Relaxed structures: Fm-3m Cu(111) on Pm-3m TiTc(111)

3 cells of Cu(111) on 1 of TiTc(111), with [11-2] along [10-1]; the film is strained by −0.1% and −0.1% in the plane and +0.1% along its normal. The learned potential PET-MAD placed the film on the substrate, for up to three pairs of terminations. DFT then relaxed up to 6 Å on each side of the interface, with the rest of the substrate held and the rest of the film rigid, and the same atoms of each slab alone.

The interface (Cu18Tc7Ti7), relaxed in r2SCAN+rVV10:
32
Lattice="4.3672 0 0 -2.1836 3.7821 0 0 0 38.4" pbc="T T F"
Ti 0.004 2.51 7.587
Tc 2.186 1.253 8.386
Ti -2.181 3.78 9.185
Tc 0.001 2.52 10.055
Ti 2.184 1.26 10.981
Tc -2.183 3.781 11.841
Ti 0 2.521 12.722
Tc 2.184 1.261 13.614
Ti -2.181 3.779 14.494
Tc -0.003 2.52 15.407
Ti 2.184 1.257 16.191
Tc -2.179 3.773 17.358
Ti -0.015 2.526 18.082
Tc 2.128 1.289 18.608
Cu -1.346 3.301 20.375
Cu 0.833 2.043 20.699
Cu 3.098 0.736 20.761
Cu 0.16 0.756 22.731
Cu 2.331 2.054 22.697
Cu 0.119 3.293 22.723
Cu 1.595 0.772 24.767
Cu -0.596 2.03 24.763
Cu 1.592 3.287 24.762
Cu 3.046 0.769 26.815
Cu 0.862 2.03 26.815
Cu -1.321 3.291 26.815
Cu 0.131 0.763 28.849
Cu 2.315 2.023 28.849
Cu 0.131 3.284 28.849
Cu 1.587 0.763 30.878
Cu -0.596 2.024 30.878
Cu 1.587 3.284 30.878

The strained slab of Fm-3m Cu(111) alone (Cu18), relaxed in r2SCAN+rVV10:
18
Lattice="4.3672 0 0 -2.1836 3.7821 0 0 0 24" pbc="T T F"
Cu 3.033 0.772 6.922
Cu 0.85 2.032 6.922
Cu -1.334 3.293 6.922
Cu 0.122 0.771 8.95
Cu 2.305 2.032 8.95
Cu 0.122 3.293 8.95
Cu 1.578 0.771 10.982
Cu -0.606 2.032 10.982
Cu 1.578 3.292 10.982
Cu 3.037 0.772 13.016
Cu 0.853 2.033 13.016
Cu -1.33 3.293 13.016
Cu 0.122 0.765 15.049
Cu 2.306 2.026 15.049
Cu 0.122 3.287 15.049
Cu 1.578 0.766 17.078
Cu -0.605 2.026 17.078
Cu 1.578 3.287 17.078

The interface (Cu18Tc7Ti7), relaxed in r2SCAN+rVV10:
32
Lattice="4.3672 0 0 -2.1836 3.7821 0 0 0 38.4" pbc="T T F"
Tc 2.179 1.252 7.649
Ti 2.184 3.775 8.318
Tc 0 2.518 8.989
Ti 2.184 1.259 10.065
Tc -2.183 3.781 10.899
Ti 0 2.521 11.787
Tc 2.184 1.261 12.682
Ti 0 0 13.573
Tc 0.009 2.518 14.471
Ti 2.199 1.253 15.315
Tc -2.17 3.777 16.223
Ti 0.017 2.516 17.104
Tc 2.203 1.254 18.136
Ti -2.163 3.776 18.624
Cu 2.882 0.09 20.621
Cu 0.817 1.419 20.568
Cu -1.356 2.53 20.613
Cu 0.051 0.087 22.614
Cu 2.225 1.352 22.685
Cu 0.052 2.606 22.689
Cu 1.49 0.084 24.712
Cu -0.685 1.338 24.71
Cu 1.501 2.61 24.715
Cu 2.954 0.083 26.763
Cu 0.77 1.344 26.763
Cu -1.414 2.604 26.763
Cu 0.039 0.076 28.797
Cu 2.222 1.337 28.797
Cu 0.039 2.598 28.797
Cu 1.495 0.077 30.826
Cu -0.689 1.337 30.826
Cu 1.495 2.598 30.826
